Relaxed structures: amorphous SiO2/HfO2 with an oxide layer of 75% Sm and 25% Bi

Each slab has the added oxide between SiO2 below and HfO2 above. Learned potentials melted, quenched and relaxed it. DFT then relaxed only its middle, for up to 12 steps.

A slab (Bi2Hf24O108Si24Sm6), relaxed in r2SCAN:
164
Lattice="10.5 0 0 0 10.5 0 0 0 30" pbc="T T F"
O 2.996 5.014 5.369
O 5.246 6.572 5.71
O 5.366 3.873 5.77
Si 4.455 5.193 6.072
O 0.257 4.085 6.333
O 7.318 8.254 6.304
Si 1.819 4.564 6.436
O 7.016 1.911 6.509
O 10.146 8.079 6.658
Si 5.887 7.631 6.795
O 3.101 0.407 6.89
Si 5.922 2.995 7.03
O 2.465 3.141 6.958
O 4.772 8.794 7.047
O 1.563 6.036 7.1
Si 8.675 8.676 7.142
O 8.685 10.321 7.191
Si 8.118 1.306 7.543
Si 0.922 7.451 7.539
O 2.119 8.527 7.476
Si 3.167 1.871 7.638
Si 3.418 9.474 7.623
O 9.255 2.443 7.654
O 4.248 5.209 7.73
O 4.739 2.2 7.786
Si 10.026 3.853 7.787
O 6.521 4.073 8.121
O 9.201 5.213 8.187
O 6.17 6.789 8.168
Si 5.619 5.339 8.64
O 8.483 7.932 8.568
O 0.644 3.569 8.941
O 7.323 1.287 8.957
O 0.328 7.123 9.033
O 2.486 1.594 9.094
Si 9.276 6.598 9.086
O 3.622 9.763 9.226
O 5.632 5.374 10.227
O 2.059 5.454 10.287
Si 1.137 4.131 10.405
Si 7.751 1.748 10.488
O 8.632 6.09 10.488
O 8.002 3.36 10.61
Si 2.343 1.484 10.685
O 9.1 0.955 10.917
Sm 4.95 9.676 10.873
O 4.014 7.178 11.039
O 1.975 2.988 11.169
O 1.188 0.481 11.318
O 3.786 1.168 11.32
O 10.338 4.375 11.336
Si 8.761 4.651 11.29
O 6.502 1.269 11.429
Si 5.496 6.551 11.379
Si 2.545 6.496 11.458
O 6.431 7.864 11.504
O 1.564 7.658 11.863
Si 10.192 0.497 12.037
Bi 5.069 2.626 12.431
O 8.153 4.906 12.744
O 2.932 5.494 12.687
O 5.621 5.612 12.669
O 9.892 9.561 12.719
O 3.948 9.534 12.858
O 10.222 1.582 13.263
Sm 7.923 8.351 13.487
Sm 1.759 9.022 13.608
Si 6.824 5.133 13.693
O 4.768 1.35 14.077
Si 4.744 10.198 14.124
O 6.241 3.701 14.195
O 6.274 9.662 14.185
Si 2.628 5.623 14.277
O 1.45 4.531 14.517
O 7.111 6.474 14.535
O 2.283 7.16 14.644
Si 10.36 1.279 14.867
O 1.083 0.273 15.134
O 3.828 5.302 15.299
O 3.769 9.675 15.321
O 8.886 1.028 15.527
O 8.598 8.449 15.637
O 0.064 2.699 15.706
O 8.394 4.512 15.838
Si 1.419 3.632 15.866
O 2.593 2.553 16.008
Sm 4.832 3.353 16.108
Sm 3.765 7.566 16.527
Bi 7.5 9.934 16.612
Hf 8.549 2.866 16.673
Sm 7.831 6.437 16.804
O 1.731 8.637 16.826
Hf 2.655 0.273 16.871
O 1.188 4.646 17.099
O 5.843 5.244 17.092
O 4.33 1.347 17.325
O 6.742 2.379 17.276
O 6.258 8.159 17.314
O 3.912 9.491 18.009
O 1.242 0.306 18.202
Hf 0.522 8.967 18.343
O 9.005 9.857 18.312
O 9.209 3.585 18.445
O 9.835 6.845 18.54
O 4.148 3.649 18.584
O 4.332 6.895 18.763
Hf 5.331 1.835 18.937
Hf 0.414 4.787 18.896
Hf 5.507 5.159 19.017
Hf 5.399 8.821 19.11
O 6.426 0.171 19.336
O 7.372 5.808 19.295
O 1.196 3.108 19.627
O 1.652 8.257 19.744
O 6.486 3.357 19.793
O 1.941 5.448 19.962
O 7.206 8.396 20.125
Hf 8.678 6.998 20.237
Hf 8.281 10.197 20.203
Hf 8.351 3.434 20.288
Hf 2.966 3.528 20.305
Hf 3.026 7.09 20.373
O 8.999 1.609 20.608
O 4.201 1.883 20.612
O 9.57 5.096 20.723
O 9.653 8.777 20.729
O 4.332 5.185 20.8
O 4.41 8.553 20.814
O 3.077 3.422 22.424
O 8.327 3.42 22.416
O 3.089 6.931 22.42
O 8.34 6.932 22.411
O 3.075 10.443 22.425
O 8.326 10.443 22.415
O 0.357 3.427 22.622
O 5.605 3.427 22.62
O 0.367 6.93 22.611
O 5.615 6.931 22.608
O 0.356 10.434 22.621
O 5.604 10.433 22.62
Hf 4.488 1.681 22.911
Hf 9.74 1.679 22.904
Hf 4.5 5.18 22.902
Hf 9.753 5.178 22.898
Hf 4.5 8.681 22.904
Hf 9.753 8.68 22.896
Hf 1.832 3.426 24.011
Hf 7.083 3.427 24.004
Hf 1.838 6.929 24.005
Hf 7.09 6.93 23.996
Hf 1.83 10.431 24.012
Hf 7.083 10.432 24.003
O 0.682 1.679 24.434
O 3.126 1.682 24.393
O 5.935 1.681 24.433
O 8.377 1.681 24.384
O 0.693 5.183 24.429
O 3.134 5.179 24.375
O 5.945 5.184 24.424
O 8.385 5.179 24.366
O 0.692 8.677 24.427
O 3.134 8.682 24.376
O 5.946 8.678 24.426
O 8.385 8.683 24.365

A slab (Bi2Hf24O108Si24Sm6), relaxed in r2SCAN:
164
Lattice="10.5 0 0 0 10.5 0 0 0 30" pbc="T T F"
O 10.183 8.895 5.4
O 0.717 1.18 5.624
O 10.373 3.712 5.749
O 9.416 6.224 5.672
O 7.665 4.291 6.021
O 4.187 0.811 6.118
Si 0.645 10.102 6.096
O 5.076 3.48 6.163
Si 9.2 7.764 6.166
O 7.568 8.087 6.22
O 2.51 2.918 6.3
Si 9.216 4.729 6.325
O 2.205 9.547 6.251
Si 0.905 2.618 6.426
O 4.89 8.663 6.573
Si 3.995 2.358 6.692
O 5.842 6.102 6.731
Si 6.223 4.49 6.769
Si 3.746 9.859 6.792
Si 6.169 7.696 7.029
O 10.27 10.38 7.429
O 9.73 7.758 7.701
O 0.59 2.769 8.046
O 9.373 4.705 7.955
O 4.166 2.169 8.312
O 6.368 3.982 8.297
Si 9.988 9.17 8.443
O 3.679 10.112 8.412
O 6.127 0.39 8.594
O 6.428 7.874 8.652
O 8.046 1.802 8.873
Si 10.389 3.931 8.968
Si 4.596 0.791 9.075
O 0.977 9.071 9.063
O 8.571 9.499 9.12
Si 7.566 0.325 9.346
Si 7.615 3.317 9.344
O 0.934 5.02 9.54
O 9.186 3.586 9.98
Si 6.198 7.631 10.23
O 2.225 7.169 10.509
O 5.371 6.29 10.596
Si 1.255 8.483 10.574
O 4.609 0.807 10.698
O 6.903 3.567 10.78
Si 1.168 5.958 10.821
O 7.706 7.625 10.812
O 7.217 0.254 10.933
O 5.398 8.856 10.916
O 10.422 7.173 10.996
O 1.711 2.48 11.316
O 3.863 4.268 11.454
Si 5.72 10.354 11.473
O 1.324 9.553 11.694
O 8.637 5.489 11.816
Si 8.853 7.077 11.789
Si 4.838 5.484 11.912
Si 2.456 3.672 12.058
Si 7.506 4.352 12.083
O 1.465 5.029 12.079
O 6.167 4.998 12.723
O 9.339 1.041 12.797
Sm 1.12 0.978 12.893
O 4.045 6.417 12.955
O 8.921 7.876 13.138
O 5.762 10.423 13.06
O 8.209 3.439 13.165
O 2.722 3.036 13.547
Si 9.029 2.247 13.834
Sm 8.207 9.824 14.038
O 10.46 2.597 14.537
O 1.985 6.474 14.52
Si 3.604 6.475 14.527
O 2.284 10.442 14.723
O 8.073 1.682 15.02
O 10.255 9.895 14.981
Sm 4.54 10.2 14.984
O 4.261 7.798 15.164
O 4.174 5.161 15.374
O 6.677 9.248 15.535
Bi 3.034 3.369 15.608
O 4.656 1.981 15.737
Si 1.142 9.925 15.784
Bi 0.488 6.755 15.893
O 1.443 8.537 16.615
Sm 9.878 2.218 16.773
Sm 6.647 2.291 16.772
Sm 5.786 7.82 16.843
O 1.078 0.55 16.992
O 8.227 3.951 17.033
O 1.29 5.172 17
O 4.44 9.575 17.253
O 8.248 0.784 17.354
O 6.269 3.707 18.742
O 10.157 3.715 18.748
O 6.414 6.268 18.687
O 6.257 1.118 18.829
O 3.073 3.681 18.764
Hf 8.284 4.82 18.828
O 9.873 6.263 18.762
O 6.627 9.001 18.768
O 9.885 9.111 18.809
O 3.134 6.257 18.86
O 2.994 0.739 18.984
O 10.054 1.15 18.998
Hf 1.316 4.954 18.997
Hf 1.094 10.351 18.961
Hf 4.803 10.243 19.056
Hf 8.247 10.306 19.083
Hf 4.702 4.885 19.292
O 1.48 8.685 20.084
Hf 6.6 7.558 20.346
Hf 9.943 7.595 20.264
O 4.606 8.642 20.267
Hf 2.988 2.266 20.381
Hf 6.437 2.371 20.418
O 8.223 3.485 20.383
Hf 2.985 7.45 20.441
Hf 10.057 2.478 20.454
O 1.326 3.494 20.594
O 4.693 3.489 20.743
O 8.185 6.188 20.749
O 8.25 8.701 20.655
O 1.225 0.933 20.832
O 8.136 0.972 20.799
O 1.206 6.205 20.762
O 4.75 0.956 20.878
O 4.806 6.166 20.872
O 2.977 2.09 22.496
O 6.476 2.087 22.497
O 9.982 2.092 22.498
O 2.975 7.339 22.495
O 6.479 7.336 22.493
O 9.987 7.342 22.496
O 2.973 4.812 22.693
O 6.475 4.81 22.69
O 9.977 4.813 22.69
O 2.978 10.063 22.696
O 6.477 10.06 22.69
O 9.979 10.062 22.695
Hf 1.228 0.678 22.983
Hf 4.726 0.676 22.981
Hf 8.226 0.674 22.982
Hf 1.226 5.929 22.979
Hf 4.724 5.924 22.975
Hf 8.225 5.925 22.977
Hf 2.973 3.339 24.082
Hf 6.473 3.338 24.081
Hf 9.976 3.341 24.082
Hf 2.977 8.588 24.082
Hf 6.477 8.586 24.079
Hf 9.979 8.59 24.084
O 4.728 7.291 24.448
O 8.227 7.293 24.448
O 1.226 2.048 24.455
O 4.725 2.043 24.455
O 8.222 2.043 24.453
O 1.222 4.49 24.508
O 4.725 4.484 24.503
O 8.225 4.485 24.504
O 1.226 7.296 24.455
O 1.229 9.738 24.512
O 4.729 9.733 24.507
O 8.225 9.735 24.507

A slab (Bi2Hf24O108Si24Sm6), relaxed in r2SCAN:
164
Lattice="10.5 0 0 0 10.5 0 0 0 29" pbc="T T F"
O 1.71 0.561 5.01
O 2.025 3.406 5.137
O 8.828 3.955 5.448
O 2.77 6.049 5.399
O 9.518 6.581 5.389
O 4.935 7.755 5.513
O 2.35 8.626 5.517
O 10.242 9.147 5.483
Si 1.447 2 5.73
O 10.325 1.927 5.853
Si 1.227 9.735 5.853
O 7.623 1.511 5.958
Si 3.375 7.465 5.968
Si 2.111 4.739 6.113
O 7.717 8.217 6.064
Si 8.882 2.516 6.225
Si 9.522 5.212 6.232
Si 9.323 7.994 6.172
Si 6.15 8.318 6.484
O 0.576 4.932 6.612
O 5.924 9.937 6.576
Si 6.875 0.625 7.124
O 2.175 1.933 7.188
O 3.033 4.495 7.409
O 1.116 10.161 7.442
O 8.635 5.38 7.599
O 3.365 7.484 7.593
O 9.944 7.774 7.678
O 8.842 2.826 7.823
O 5.944 7.46 7.864
O 8.086 10.448 7.969
O 5.98 1.523 8.116
Si 1.67 0.915 8.34
Si 8.258 4.146 8.575
Si 4.543 7.228 8.682
O 0.345 1.782 8.783
O 6.67 3.954 8.798
Si 3.457 4.412 8.939
O 4.247 3.026 9.058
Si 5.782 2.681 9.234
O 4.399 5.698 9.216
Si 10.272 8.124 9.186
O 10.01 9.709 9.46
Si 8.53 10.344 9.569
O 2.424 0.613 9.703
O 9.233 3.857 9.905
O 1.214 7.997 9.923
Si 9.875 2.328 9.955
O 9.178 7.24 10.02
O 4.391 8.153 10.008
O 8.576 1.345 10.135
O 2.317 4.189 10.073
O 7.905 9.363 10.747
O 6.037 2.56 10.829
Si 1.712 1.027 11.132
O 0.363 1.946 11.213
Si 8.75 8.06 11.359
Si 1.258 8.524 11.492
Si 2.641 3.695 11.608
Si 4.19 8.273 11.659
O 2.805 2.015 11.829
O 1.487 10.117 11.867
O 4.166 4.133 11.995
Si 5.69 3.536 12.108
O 2.601 7.8 12.057
O 10.223 8.323 12.082
O 6.613 4.883 12.222
O 4.422 9.736 12.207
O 5.167 7.13 12.312
O 7.842 7.226 12.376
O 1.535 4.263 12.552
Si 6.497 6.4 12.844
O 5.837 2.59 13.392
Sm 4.064 0.89 13.74
Sm 2.022 5.203 14.453
O 6.654 6.34 14.454
O 0.493 6.761 14.804
O 2.524 2.129 14.981
O 3.548 6.677 15.15
O 3.54 9.753 15.213
Sm 6.955 2.829 15.41
Bi 0.444 1.674 15.619
Sm 8.839 6.647 15.562
O 5.288 1.296 15.731
O 8.428 1.035 15.844
Sm 1.878 8.234 15.782
O 5.213 4.266 16.114
O 8.515 4.363 16.113
Hf 5.254 6.414 16.125
O 1.599 4.327 16.424
O 5.679 8.423 16.442
O 0.996 10.253 16.401
O 8.961 8.591 16.531
Hf 4.788 10.169 16.702
Sm 3.523 2.929 16.924
Hf 8.303 10.225 17.276
O 7.089 6.23 17.458
O 0.634 2.044 17.684
O 9.77 6.182 17.743
O 1.976 6.924 17.664
O 3.379 0.678 17.783
O 4.519 6.481 18.01
O 6.407 0.236 18.131
Hf 8.358 4.622 18.113
Hf 1.032 5.181 18.12
O 8.011 2.56 18.221
Hf 1.539 0.2 18.392
O 9.793 0.043 18.569
O 2.288 3.751 18.822
O 4.695 3.082 19.065
O 10.033 4.003 19.135
O 7.654 8.592 19.119
Hf 6.271 6.587 19.237
O 2.059 9.007 19.213
O 6.776 4.466 19.424
Hf 3.104 7.342 19.356
Bi 9.637 7.804 19.364
Hf 9.875 2 19.46
Hf 6.519 2.45 19.621
O 4.968 8.389 19.647
Hf 6.269 9.798 19.942
O 1.656 6.034 20.096
O 8.287 6.325 20.119
O 1.132 1.214 20.157
Hf 3.46 3.966 20.244
O 5.138 0.93 20.305
O 8.084 1.107 20.282
O 4.558 5.79 20.306
O 3.031 2.417 21.848
O 10.025 2.421 21.842
O 3.039 7.665 21.843
O 6.546 7.672 21.847
O 10.03 7.667 21.838
O 6.531 2.424 21.854
O 3.036 5.138 22.044
O 10.035 5.138 22.04
O 3.038 10.39 22.035
O 6.536 10.394 22.043
O 10.033 10.393 22.032
O 6.535 5.144 22.05
Hf 1.284 1.005 22.321
Hf 4.786 1.008 22.334
Hf 8.284 1.012 22.328
Hf 1.285 6.251 22.325
Hf 4.786 6.256 22.333
Hf 8.288 6.26 22.329
Hf 3.032 3.667 23.436
Hf 6.533 3.674 23.44
Hf 10.031 3.668 23.432
Hf 3.037 8.919 23.426
Hf 6.541 8.922 23.432
Hf 10.036 8.921 23.422
O 1.276 2.371 23.797
O 4.779 2.374 23.81
O 8.284 2.379 23.805
O 1.285 7.624 23.792
O 4.791 7.625 23.802
O 8.296 7.628 23.804
O 1.287 10.065 23.847
O 1.283 4.815 23.86
O 4.78 4.817 23.864
O 8.285 4.822 23.861
O 4.786 10.065 23.856
O 8.289 10.072 23.854

A slab (Bi2Hf24O108Si24Sm6), relaxed in r2SCAN:
164
Lattice="10.5 0 0 0 10.5 0 0 0 30" pbc="T T F"
O 8.546 9.016 5.457
O 9.991 1.163 5.654
O 8.214 6.169 5.687
O 1.482 3.083 6.082
O 9.409 3.753 6.1
Si 7.879 7.685 6.221
Si 9.007 10.452 6.209
O 6.736 4.058 6.283
O 7.59 0.715 6.425
Si 10.462 2.546 6.443
O 2.165 5.665 6.366
O 6.249 7.796 6.376
Si 8.198 4.75 6.53
O 4.088 3.887 6.703
O 3.49 7.952 6.669
Si 2.477 4.132 6.851
O 5.176 10.099 6.892
Si 4.969 8.501 7.114
Si 5.566 3.624 7.331
Si 2.273 7.023 7.264
O 0.841 7.789 7.313
Si 6.334 0.602 7.444
O 9.816 9.944 7.534
O 5.664 2.043 7.644
O 8.616 7.689 7.658
O 10.492 2.224 8.026
Si 10.016 8.405 8.035
O 8.33 4.993 8.146
O 2.137 4.033 8.435
O 5.89 4.426 8.73
O 4.992 8.235 8.703
O 6.987 0.029 8.809
O 2.608 6.528 8.789
Si 1.122 2.83 9.104
Si 7.31 4.896 9.411
O 1.869 1.44 9.565
O 10.244 8.273 9.559
O 7.697 3.572 10.227
Si 4.532 8.741 10.159
O 3.266 9.807 10.167
O 0.484 3.451 10.446
O 7.523 6.211 10.378
Si 7.088 10.367 10.392
Si 2.703 6.466 10.481
Si 2.103 0.329 10.71
O 8.595 9.967 10.742
O 3.999 7.427 10.901
Si 9.88 9.024 10.892
O 5.847 9.41 10.873
O 6.854 1.255 11.139
O 1.42 7.16 11.082
O 0.732 9.942 11.229
Si 7.505 2.683 11.557
O 2.995 5.229 11.603
O 9.528 5.238 11.682
Si 8.49 6.48 11.736
Si 10.161 3.77 11.818
O 9.415 7.855 11.89
O 2.561 0.964 12.106
O 9.058 2.576 12.059
O 6.471 3.231 12.615
Sm 1.991 8.348 12.814
Bi 4.853 0.624 13.119
O 7.658 6.492 13.075
O 0.523 3.79 13.184
Si 3.216 5.388 13.288
O 3.956 9.251 13.304
O 4.61 6.199 13.531
Sm 1.727 2.028 13.932
Sm 6.486 4.9 14.017
O 2.062 6.354 14.02
O 6.581 9.901 14.001
O 3.328 3.957 14.07
O 0.825 8.822 14.621
O 3.759 1.455 14.772
Sm 5.158 8.011 14.861
O 0.193 0.889 15.053
O 8.264 4.103 15.229
Sm 10.23 4.868 15.209
Si 7.43 10.291 15.322
O 7.553 1.352 15.531
O 8.876 9.45 15.483
Si 0.02 9.89 15.532
O 6.741 6.658 15.909
O 5.621 4.155 15.97
Hf 3.971 3.111 16.09
O 1.787 3.163 16.168
O 3.735 9.185 16.271
O 9.91 6.742 16.417
Sm 2.003 7.603 16.367
O 4.048 6.554 16.48
O 6.558 9.458 16.476
Hf 7.849 2.841 16.849
Hf 8.236 7.712 16.914
O 5.108 1.728 16.963
O 9.888 3.398 17.028
O 0.639 9.503 17.004
Hf 5.489 5.641 17.441
Hf 4.889 10.393 17.377
Si 0.861 2.879 17.481
O 3.865 4.044 17.978
O 0.872 1.41 18.167
O 8.327 1.51 18.256
O 6.853 3.974 18.282
O 8.611 9.064 18.286
O 7.009 6.898 18.379
O 1.972 7.869 18.62
O 3.267 0.089 18.708
O 1.294 3.767 18.789
Hf 1.303 9.882 18.888
O 5.902 0.017 19.176
O 4.695 6.198 19.398
Hf 8.083 10.444 19.555
Hf 3.082 3.727 19.854
O 10.204 0.028 19.97
Bi 10.476 2.181 20.178
O 4.756 2.524 20.207
Hf 6.517 3.443 20.174
Hf 6.406 7.222 20.239
Hf 3.117 7.284 20.178
Hf 4.274 0.016 20.429
O 4.767 8.547 20.397
O 7.56 1.904 20.743
O 2.103 2.018 20.681
O 2.415 5.448 20.703
O 2.332 9.213 20.719
O 6.999 5.36 20.785
O 7.422 8.869 20.759
O 3.572 0.194 22.39
O 8.825 0.196 22.399
O 3.571 3.698 22.392
O 8.821 3.699 22.399
O 3.573 7.197 22.39
O 8.824 7.195 22.397
O 1.045 0.201 22.59
O 6.297 0.203 22.589
O 1.043 3.701 22.587
O 6.296 3.702 22.59
O 1.046 7.2 22.589
O 6.297 7.202 22.591
Hf 2.159 1.952 22.874
Hf 7.411 1.952 22.881
Hf 2.16 5.451 22.875
Hf 7.412 5.452 22.883
Hf 2.161 8.951 22.875
Hf 7.412 8.952 22.882
Hf 4.824 0.2 23.975
Hf 10.077 0.2 23.982
Hf 4.824 3.7 23.976
Hf 10.077 3.7 23.981
Hf 4.824 7.201 23.977
Hf 10.076 7.2 23.981
O 3.529 1.949 24.345
O 3.531 5.452 24.346
O 3.531 8.948 24.348
O 0.722 1.952 24.403
O 5.97 1.951 24.403
O 8.781 1.952 24.354
O 0.724 5.45 24.401
O 5.971 5.45 24.404
O 8.782 5.452 24.357
O 8.783 8.948 24.356
O 0.723 8.952 24.401
O 5.971 8.953 24.403

A slab (Bi2Hf24O108Si24Sm6), relaxed in r2SCAN:
164
Lattice="10.5 0 0 0 10.5 0 0 0 29" pbc="T T F"
O 1.194 2.421 5.255
O 9.444 0.815 5.615
O 1.853 4.984 5.638
O 3.773 2.955 5.681
O 1.628 7.661 5.733
O 5.391 8.342 5.889
O 7.312 9.922 5.914
O 5.031 0.62 6.029
Si 2.246 3.444 5.973
O 3.962 6.274 5.959
O 1.341 10.381 6.034
Si 0.433 1.247 6.077
O 9.752 8.802 6.204
Si 2.404 6.354 6.328
O 6.418 5.698 6.46
Si 0.856 8.887 6.472
Si 5.823 9.786 6.503
Si 8.786 10.09 6.467
Si 4.861 2.137 6.588
O 6.269 3.005 6.6
Si 5.295 6.881 6.603
Si 6.443 4.4 7.452
O 0.125 1.775 7.581
O 2.088 3.343 7.572
O 2.34 6.485 7.957
O 4.353 1.982 8.139
O 1.108 8.76 8.069
O 5.719 9.681 8.132
O 8.699 10.322 8.082
O 5.27 7.155 8.205
O 5.158 4.375 8.448
O 7.704 4.504 8.483
Si 0.986 2.712 8.561
Si 1.553 7.498 8.971
Si 5.941 8.342 9.06
O 0.121 3.906 9.208
Si 4.598 3.107 9.304
O 7.513 8.29 9.38
O 0.403 6.605 9.627
Si 8.332 9.718 9.557
O 1.528 1.7 9.69
Si 7.973 4.325 10.088
O 2.558 8.016 10.087
Si 0.195 5.136 10.238
O 7.349 0.27 10.304
O 5.635 2.348 10.271
O 3.428 3.718 10.252
O 8.201 2.744 10.364
O 5.066 8.695 10.376
O 9.547 9.361 10.536
Si 7.014 1.742 10.843
O 9.19 5.16 10.758
Si 3.565 8.949 10.906
O 6.79 4.887 11.034
O 3.07 10.486 10.957
Si 1.841 1.055 11.136
O 1.302 4.813 11.393
Si 2.665 3.839 11.702
O 0.597 0.36 11.872
O 2.269 2.306 12.086
Si 10.183 9.475 12.055
O 6.892 1.75 12.441
O 5.648 6.62 12.385
O 0.663 8.242 12.351
O 3.575 8.326 12.41
Si 6.804 5.501 12.547
O 3.278 4.643 12.918
O 8.067 6.12 13.318
Sm 1.777 6.586 13.322
Si 4.806 7.652 13.28
O 9.163 9.667 13.294
O 6.324 4.225 13.511
Si 6.647 2.587 13.798
O 5.652 8.755 14.029
O 3.904 6.786 14.317
O 5.305 2.138 14.525
Bi 1.957 10.046 14.493
Sm 7.788 8.336 14.571
O 7.978 2.569 14.685
O 0.516 5.788 14.906
Sm 4.423 4.651 15.142
Sm 9.013 4.71 15.115
O 1.815 8.062 15.276
O 3.77 10.282 15.541
O 2.918 3.001 15.573
O 10.367 3.068 15.783
O 6.226 6.762 15.831
Sm 9.293 1.119 16.047
O 0.869 0.12 16.1
Hf 4.26 1.638 16.212
O 8.974 7.079 16.154
Sm 4.271 8.037 16.266
O 7.684 9.813 16.384
Hf 0.435 7.062 16.538
O 5.278 3.443 16.901
O 7.922 4.734 17.075
O 3.572 5.806 17.067
Bi 1.444 3.29 17.202
Hf 7.23 6.582 17.526
O 2.822 1.446 17.743
O 0.322 5.485 17.752
O 5.345 1.06 17.869
O 7.945 1.667 17.942
O 0.262 8.657 17.859
O 2.993 8.863 17.927
O 0.117 1.467 18.034
O 5.835 8.402 18.127
Hf 6.816 3.402 18.231
Hf 6.894 10.268 18.211
Hf 1.599 10.339 18.251
O 6.079 5.425 18.718
Hf 4.102 5.236 18.928
O 8.547 6.938 19.081
O 3.234 3.493 19.365
O 8.466 10.142 19.429
Hf 4.156 1.724 19.547
O 8.466 3.623 19.509
Hf 9.893 5.138 19.543
Hf 9.44 1.776 19.571
Hf 9.757 8.518 19.599
Hf 4.231 8.841 19.555
O 3.056 0 19.837
O 3.808 6.927 19.799
O 5.797 2.994 19.918
O 0.376 3.364 19.978
O 0.47 10.264 19.993
O 5.715 10.291 20.021
O 0.424 6.851 20.103
O 4.547 1.587 21.661
O 9.797 1.588 21.66
O 4.546 5.09 21.66
O 9.796 5.09 21.659
O 4.546 8.588 21.659
O 9.796 8.59 21.658
O 1.825 1.581 21.856
O 7.075 1.583 21.857
O 1.825 5.08 21.855
O 7.075 5.08 21.858
O 1.825 8.581 21.855
O 7.075 8.581 21.855
Hf 0.712 3.331 22.144
Hf 5.962 3.333 22.145
Hf 0.712 6.831 22.142
Hf 5.962 6.831 22.144
Hf 0.711 10.331 22.144
Hf 5.962 10.331 22.143
Hf 3.298 1.58 23.246
Hf 8.549 1.582 23.245
Hf 3.297 5.08 23.245
Hf 8.548 5.081 23.244
Hf 3.298 8.58 23.244
Hf 8.548 8.581 23.244
O 4.593 3.335 23.617
O 9.844 3.337 23.614
O 4.593 6.836 23.617
O 9.844 6.836 23.615
O 4.593 10.333 23.616
O 9.844 10.336 23.617
O 2.152 3.33 23.67
O 7.403 3.331 23.672
O 2.152 6.83 23.668
O 7.403 6.831 23.669
O 2.153 10.33 23.67
O 7.403 10.331 23.668

A slab (Bi2Hf24O108Si24Sm6), relaxed in r2SCAN:
164
Lattice="10.5 0 0 0 10.5 0 0 0 29" pbc="T T F"
O 4.05 3.231 5.044
O 6.595 4.036 5.116
O 1.349 4.02 5.296
O 7.47 6.649 5.307
O 6.12 1.372 5.453
O 3.249 5.728 5.527
O 5.039 7.69 5.462
Si 5.555 2.891 5.628
O 9.084 4.483 5.715
O 6.96 9.418 5.663
Si 2.902 4.169 5.776
Si 7.578 5.099 5.881
Si 6.583 7.89 5.943
O 8.576 0.774 6.135
Si 0.034 3.964 6.281
Si 3.808 7.034 6.291
Si 7.029 0.372 6.389
O 2.605 8.134 6.4
O 0.534 10.145 6.633
O 0.008 2.388 6.668
Si 9.966 0.881 6.945
O 5.448 2.96 7.235
Si 1.488 8.949 7.286
O 2.979 3.756 7.368
O 6.995 5.216 7.416
O 0.316 5.029 7.472
O 6.71 7.757 7.567
O 4.504 6.445 7.665
O 0.514 7.755 7.842
O 6.599 0.377 8.014
Si 6.077 6.374 8.134
Si 4.164 3.02 8.192
O 2.411 9.719 8.372
O 9.461 0.794 8.475
Si 0.559 6.25 8.483
O 3.743 1.508 8.6
O 1.221 1.694 9.101
Si 2.477 0.641 9.162
O 9.723 6.217 9.428
O 1.862 6.138 9.47
Si 6.274 10.362 9.477
O 4.78 3.545 9.616
O 6.368 6.551 9.718
O 4.824 9.623 9.714
Si 10.214 1.499 9.758
O 7.344 9.216 9.921
O 9.328 2.772 10.219
O 6.304 1.242 10.307
Si 6.984 7.791 10.616
O 2.444 0.078 10.685
Si 5.673 2.676 10.708
O 6.93 3.641 11.049
Si 9.598 6.341 11.036
Si 2.094 6.637 11.042
O 3.086 7.96 11.002
O 0.005 0.71 11.145
Si 4.337 8.967 11.132
O 8.317 7.305 11.393
Si 8.509 3.467 11.465
O 0.542 6.902 11.566
O 5.726 8.136 11.625
O 9.213 4.912 11.672
Si 1.379 0.311 11.95
O 4.681 2.336 11.95
O 2.799 5.583 12.024
O 4.318 10.112 12.293
O 2.318 1.475 12.73
Si 3.943 1.162 12.825
O 8.54 2.727 12.873
Bi 4.787 5.481 12.903
O 1.06 9.798 13.109
O 7.373 0.373 13.338
O 4.676 7.256 13.937
Si 8.026 1.627 14.037
Sm 6.027 9.315 14.104
O 4.449 1.023 14.316
O 4.105 4.332 14.472
Bi 1.693 4.288 14.646
O 9.438 1.47 14.869
O 10.207 5.201 14.93
O 7.042 2.457 15.092
Sm 0.948 0.363 15.189
O 7.677 8.709 15.566
O 1.951 2.331 15.873
Sm 4.693 2.616 15.891
Sm 9.005 3.639 15.913
Sm 9.236 7.097 15.9
Sm 3.614 7.533 15.915
O 2.176 5.683 16.092
O 1.8 8.96 16.057
O 5.135 9.246 16.093
O 7.717 5.484 16.166
Hf 6.652 9.02 17.382
O 5.47 7.06 17.539
O 0.257 0.344 17.559
O 5.271 1.041 17.562
O 5.663 3.781 17.745
O 0.308 3.866 17.652
O 0.209 7.222 17.692
O 7.829 0.271 17.92
O 2.755 0.372 17.919
O 2.927 3.789 17.918
O 8.029 7.436 17.906
O 8.152 3.638 18
Hf 1.621 2.119 18.103
Hf 1.621 5.553 18.143
Hf 6.875 5.566 18.054
O 2.809 7.365 18.063
Hf 1.603 9.15 18.108
Hf 6.816 2.054 18.401
O 5.405 9.157 19.11
Hf 9.396 0.243 19.318
Hf 4.237 0.391 19.333
Hf 9.595 3.82 19.436
Hf 4.291 3.867 19.431
Hf 4.35 7.37 19.392
Hf 9.449 7.376 19.409
O 0.165 2.052 19.507
O 0.171 9.09 19.514
O 0.187 5.555 19.616
O 5.435 5.595 19.603
O 8.151 5.577 19.745
O 2.898 2.099 19.808
O 5.462 2.115 19.85
O 2.909 5.542 19.818
O 2.952 9.138 19.832
O 8.198 1.995 19.906
O 8.232 9.071 19.904
O 4.082 0.33 21.514
O 9.331 0.331 21.507
O 4.08 3.827 21.514
O 9.329 3.828 21.509
O 4.077 7.325 21.508
O 9.327 7.326 21.503
O 1.552 0.33 21.708
O 6.799 0.326 21.704
O 1.549 3.828 21.708
O 6.798 3.825 21.707
O 1.546 7.328 21.697
O 6.797 7.327 21.697
Hf 2.666 2.079 21.998
Hf 7.915 2.077 21.991
Hf 2.663 5.579 21.992
Hf 7.913 5.577 21.986
Hf 2.663 9.077 21.989
Hf 7.913 9.076 21.984
Hf 0.077 0.326 23.095
Hf 5.328 0.324 23.099
Hf 0.074 3.827 23.097
Hf 5.327 3.826 23.099
Hf 0.074 7.327 23.089
Hf 5.326 7.325 23.092
O 1.22 2.078 23.522
O 4.029 2.08 23.478
O 6.472 2.074 23.518
O 9.277 2.079 23.469
O 1.219 5.58 23.516
O 4.027 5.58 23.469
O 6.471 5.578 23.514
O 9.276 5.582 23.465
O 1.221 9.074 23.514
O 4.029 9.075 23.464
O 6.473 9.073 23.514
O 9.278 9.078 23.459
